Relaxed surfaces of TiNb3S6 (Pmma)

Miller indices refer to the conventional cell with roughly a = 12.5 Å, b = 9.9 Å, c = 5.8 Å. A slab's termination, or an adsorbate's site, needn't be the most stable one. Unless it was free, the lattice is the bulk crystal's, which may come from another functional.

A (100) slab with OH added as an adsorbate (1 H, 24 Nb, 1 O, 48 S and 8 Ti atoms, net moment 8.6 μB), relaxed in r2SCAN with the first 42 atoms held:
82
Lattice="9.9885 0 0 0 11.5881 0 0 0 27.3361" pbc="T T F"
Ti 3.311 0.041 6.34
Ti 6.678 5.835 6.34
S 4.991 1.006 7.741
S 0 3.865 7.734
S 3.315 3.887 7.715
S 6.674 3.884 7.733
S 4.998 6.8 7.741
S 0.001 9.658 7.734
S 3.315 9.678 7.733
S 6.675 9.681 7.714
S 1.647 0.979 7.758
S 8.344 0.972 7.758
S 1.646 6.766 7.758
S 8.342 6.773 7.759
Nb 3.331 0.012 9.341
Nb 1.666 2.94 9.314
Nb 8.345 2.911 9.321
Nb 4.969 2.979 9.302
Nb 0.013 5.741 9.324
Nb 3.316 5.79 9.279
Nb 6.659 5.806 9.342
Nb 1.644 8.705 9.321
Nb 8.323 8.734 9.314
Nb 5.02 8.773 9.302
Nb 9.976 11.535 9.324
Nb 6.673 11.584 9.279
S 1.65 0.974 10.897
S 5.008 1.033 10.895
S 8.323 0.956 10.892
S 0.002 3.855 10.884
S 3.321 3.891 10.9
S 6.666 3.873 10.901
S 1.666 6.75 10.892
S 4.981 6.827 10.895
S 8.339 6.769 10.897
S 9.987 9.649 10.884
S 3.324 9.667 10.9
S 6.668 9.685 10.9
Ti 6.677 0.003 12.42
Ti 3.312 5.797 12.42
Ti 6.677 5.791 12.416
Ti 3.312 11.585 12.416
S 3.331 1.902 13.946
S 6.672 1.925 13.945
S 4.987 10.557 13.944
S 8.345 10.613 13.937
S 0.011 1.929 13.958
S 1.673 4.825 13.992
S 4.996 4.779 13.969
S 8.329 4.828 13.979
S 0.006 7.719 13.997
S 3.327 7.692 13.984
S 6.67 7.692 13.955
S 1.673 10.619 13.964
Nb 0.019 0.033 15.524
Nb 1.665 2.824 15.538
Nb 4.977 2.837 15.544
Nb 8.36 2.875 15.528
Nb 1.665 8.687 15.547
Nb 8.297 8.675 15.528
Nb 6.666 11.58 15.501
Nb 3.357 5.769 15.586
Nb 6.665 5.781 15.58
Nb 9.981 5.809 15.553
Nb 5.039 8.627 15.551
Nb 3.326 11.587 15.563
S 0 1.902 17.115
S 3.336 1.893 17.122
S 6.675 1.917 17.104
S 1.663 4.71 17.123
S 5.01 4.775 17.12
S 8.332 4.797 17.11
S 3.399 7.744 17.146
S 6.678 7.703 17.13
S 9.918 7.765 17.127
S 1.66 10.626 17.103
S 5.011 10.604 17.103
S 8.337 10.631 17.09
Ti 1.644 6.709 18.162
Ti 6.673 11.58 18.52
O 1.613 6.618 19.948
H 1.536 6.135 20.769

A (100) slab with OH added as an adsorbate (1 H, 24 Nb, 1 O, 48 S and 8 Ti atoms, net moment 8.7 μB), relaxed in r2SCAN with the first 42 atoms held:
82
Lattice="9.9885 0 0 0 11.5881 0 0 0 27.3361" pbc="T T F"
Ti 3.311 0.041 6.34
Ti 6.678 5.835 6.34
S 4.991 1.006 7.741
S 0 3.865 7.734
S 3.315 3.887 7.715
S 6.674 3.884 7.733
S 4.998 6.8 7.741
S 0.001 9.658 7.734
S 3.315 9.678 7.733
S 6.675 9.681 7.714
S 1.647 0.979 7.758
S 8.344 0.972 7.758
S 1.646 6.766 7.758
S 8.342 6.773 7.759
Nb 3.331 0.012 9.341
Nb 1.666 2.94 9.314
Nb 8.345 2.911 9.321
Nb 4.969 2.979 9.302
Nb 0.013 5.741 9.324
Nb 3.316 5.79 9.279
Nb 6.659 5.806 9.342
Nb 1.644 8.705 9.321
Nb 8.323 8.734 9.314
Nb 5.02 8.773 9.302
Nb 9.976 11.535 9.324
Nb 6.673 11.584 9.279
S 1.65 0.974 10.897
S 5.008 1.033 10.895
S 8.323 0.956 10.892
S 0.002 3.855 10.884
S 3.321 3.891 10.9
S 6.666 3.873 10.901
S 1.666 6.75 10.892
S 4.981 6.827 10.895
S 8.339 6.769 10.897
S 9.987 9.649 10.884
S 3.324 9.667 10.9
S 6.668 9.685 10.9
Ti 6.677 0.003 12.42
Ti 3.312 5.797 12.42
Ti 6.677 5.791 12.416
Ti 3.312 11.585 12.416
S 3.306 1.891 13.942
S 9.959 1.936 13.945
S 6.66 7.706 13.949
S 1.642 10.594 13.942
S 6.655 1.9 13.991
S 4.992 4.796 13.992
S 8.332 4.847 13.956
S 1.666 4.871 13.978
S 3.33 7.698 13.977
S 9.982 7.725 13.971
S 5.024 10.553 13.967
S 8.323 10.624 13.975
Nb -0.001 0.036 15.522
Nb 1.574 2.922 15.496
Nb 8.351 2.906 15.526
Nb 9.971 5.853 15.548
Nb 1.655 8.657 15.534
Nb 8.323 8.673 15.533
Nb 3.314 11.482 15.542
Nb 4.976 2.829 15.553
Nb 3.329 5.814 15.606
Nb 6.694 5.812 15.571
Nb 5.003 8.606 15.568
Nb 6.676 11.564 15.598
S 3.166 1.841 16.912
S 9.974 1.934 17.106
S 8.344 4.837 17.101
S 3.312 7.724 17.134
S 6.692 7.714 17.123
S 9.977 7.744 17.115
S 1.633 10.586 17.09
S 8.362 10.607 17.097
S 6.764 1.96 17.155
S 1.601 4.868 17.185
S 5.073 4.862 17.165
S 5.006 10.527 17.194
Ti 4.934 1.082 18.147
Ti 3.394 3.731 18.169
O 4.392 2.519 19.5
H 4.984 2.858 20.178

A (100) slab (24 Nb, 48 S and 8 Ti atoms, net moment 9.4 μB), relaxed in r2SCAN with the first 42 atoms held:
80
Lattice="9.9885 0 0 0 11.5881 0 0 0 27.3361" pbc="T T F"
Ti 3.311 0.041 6.34
Ti 6.678 5.835 6.34
S 4.991 1.006 7.741
S 0 3.865 7.734
S 3.315 3.887 7.715
S 6.674 3.884 7.733
S 4.998 6.8 7.741
S 0.001 9.658 7.734
S 3.315 9.678 7.733
S 6.675 9.681 7.714
S 1.647 0.979 7.758
S 8.344 0.972 7.758
S 1.646 6.766 7.758
S 8.342 6.773 7.759
Nb 3.331 0.012 9.341
Nb 1.666 2.94 9.314
Nb 8.345 2.911 9.321
Nb 4.969 2.979 9.302
Nb 0.013 5.741 9.324
Nb 3.316 5.79 9.279
Nb 6.659 5.806 9.342
Nb 1.644 8.705 9.321
Nb 8.323 8.734 9.314
Nb 5.02 8.773 9.302
Nb 9.976 11.535 9.324
Nb 6.673 11.584 9.279
S 1.65 0.974 10.897
S 5.008 1.033 10.895
S 8.323 0.956 10.892
S 0.002 3.855 10.884
S 3.321 3.891 10.9
S 6.666 3.873 10.901
S 1.666 6.75 10.892
S 4.981 6.827 10.895
S 8.339 6.769 10.897
S 9.987 9.649 10.884
S 3.324 9.667 10.9
S 6.668 9.685 10.9
Ti 6.677 0.003 12.42
Ti 3.312 5.797 12.42
Ti 6.677 5.791 12.416
Ti 3.312 11.585 12.416
S 3.334 1.902 13.942
S 6.674 1.93 13.945
S 6.669 7.695 13.945
S 4.988 10.56 13.939
S 8.346 10.616 13.931
S 0.01 1.926 13.953
S 1.674 4.829 14.008
S 4.999 4.783 13.975
S 8.334 4.832 13.986
S 0.016 7.715 14.015
S 3.317 7.689 14.001
S 1.674 10.614 13.969
Nb 0.02 0.031 15.524
Nb 1.664 2.812 15.53
Nb 4.977 2.842 15.545
Nb 8.364 2.88 15.53
Nb 5.041 8.632 15.541
Nb 8.291 8.681 15.519
Nb 6.667 11.585 15.498
Nb 3.327 -0.001 15.563
Nb 3.365 5.764 15.601
Nb 6.668 5.787 15.583
Nb 9.976 5.805 15.57
Nb 1.664 8.699 15.57
S 0.001 1.898 17.115
S 3.335 1.891 17.121
S 6.677 1.922 17.101
S 1.67 4.665 17.148
S 5.017 4.776 17.129
S 8.329 4.799 17.122
S 6.676 7.715 17.127
S 1.661 10.636 17.114
S 5.016 10.606 17.098
S 8.333 10.634 17.084
S 3.442 7.77 17.182
S 9.87 7.799 17.166
Ti 1.64 6.723 18.014
Ti 6.673 0 18.518
